Relaxed crystal structures

Hf4CN (I41md), relaxed in r2SCAN:
{"group": "I4_1md", "cell": {"a": 7.588, "c": 6.593}, "sites": [["Hf", "8b", 0, 0.2026, 0], ["Hf", "8b", 0, 0.2044, 0.4935], ["C", "4a", 0, 0, 0.7428], ["N", "4a", 0, 0, 0.251]]}

Hf4CN (Imma), relaxed in r2SCAN:
{"group": "Imma", "cell": {"a": 6.456, "b": 6.477, "c": 9.102}, "sites": [["Hf", "8h", 0, 0.0093, 0.2472], ["Hf", "8i", 0.2448, 0.25, 0.003], ["C", "4a", 0, 0, 0], ["N", "4c", 0.25, 0.25, 0.25]]}

Hf2C (Fd-3m), relaxed in r2SCAN:
{"group": "Fd-3m", "origin": 2, "cell": {"a": 9.244}, "sites": [["Hf", "32e", 0.2445, 0.2445, 0.2445], ["C", "16c", 0, 0, 0]]}
